Relaxed structures: C2/m TaTe2(20-1) on P-3m1 SnS2(0001)

1 cell of TaTe2(20-1) on 3 of SnS2(0001), with [010] along [11-20]; the film is strained by −0.2% and −1.6% in the plane and +0.9% along its normal. The learned potential PET-MAD placed the film on the substrate, for up to three pairs of terminations. DFT then relaxed up to 6 Å on each side of the interface, with the rest of the substrate held and the rest of the film rigid, and the same atoms of each slab alone.

The interface (24 S, 12 Sn, 6 Ta and 12 Te atoms), relaxed in r2SCAN+rVV10:
54
Lattice="3.6639 0 0 -1.832 9.5192 0 0 0 48" pbc="T T F"
S 1.834 1.06 6.774
S 0.002 4.234 6.774
S 1.834 7.407 6.774
Sn 0.002 0.003 8.238
Sn 1.834 3.176 8.238
Sn 0.002 6.349 8.238
S 0 2.118 9.702
S 1.832 5.292 9.702
S 0 8.465 9.702
S 1.832 1.058 12.699
S 0 4.231 12.699
S 1.832 7.404 12.699
Sn 0 0 14.162
Sn 1.832 3.173 14.162
Sn 0 6.346 14.162
S 0 2.115 15.626
S 1.832 5.288 15.626
S 0 8.461 15.626
S 1.832 1.058 18.627
S 0 4.231 18.627
S 1.832 7.404 18.627
Sn 0 0 20.091
Sn 1.832 3.173 20.091
Sn 0 6.346 20.091
S 0 2.115 21.554
S 1.832 5.288 21.554
S 0 8.461 21.554
S 1.835 1.052 24.511
S 0.003 4.247 24.519
S 1.835 7.397 24.534
Sn 1.836 3.176 25.963
Sn 0.004 6.347 26.003
Sn -1.828 9.518 25.972
S 0.005 2.12 27.424
S 1.837 5.285 27.463
S 0.005 8.469 27.456
Te 1.839 3.062 30.518
Te 0.01 0.024 30.584
Te 0.011 6.273 31.027
Ta 0.007 3.741 32.447
Ta 1.842 1.019 32.525
Ta 1.852 7.78 32.575
Te 1.838 5.247 33.965
Te 0.01 1.969 34.437
Te 0.017 8.465 34.492
Te -0.003 6.035 37.322
Te 1.829 3.02 37.382
Te 1.825 9.237 37.859
Ta 1.827 6.685 39.248
Ta -0.006 3.972 39.315
Ta 1.831 1.244 39.376
Te -0.007 8.206 40.802
Te -0.004 1.893 41.303
Te 1.827 4.933 41.259

The strained slab of C2/m TaTe2(20-1) alone (6 Ta and 12 Te atoms), relaxed in r2SCAN+rVV10:
18
Lattice="3.6639 0 0 -1.832 9.5192 0 0 0 24" pbc="T T F"
Te 1.844 3.082 6.582
Te 0.015 0.037 6.662
Te 0.012 6.299 7.131
Ta 0.013 3.758 8.524
Ta 1.846 1.059 8.607
Ta 1.855 7.814 8.679
Te 1.844 5.278 10.04
Te 0.013 2.007 10.527
Te 0.021 8.512 10.586
Te 0.02 6.183 13.402
Te 1.853 3.168 13.461
Te 1.849 9.386 13.939
Ta 1.851 6.833 15.328
Ta 0.018 4.121 15.395
Ta 1.855 1.393 15.456
Te 0.017 8.354 16.881
Te 1.851 5.081 17.338
Te 0.02 2.042 17.383
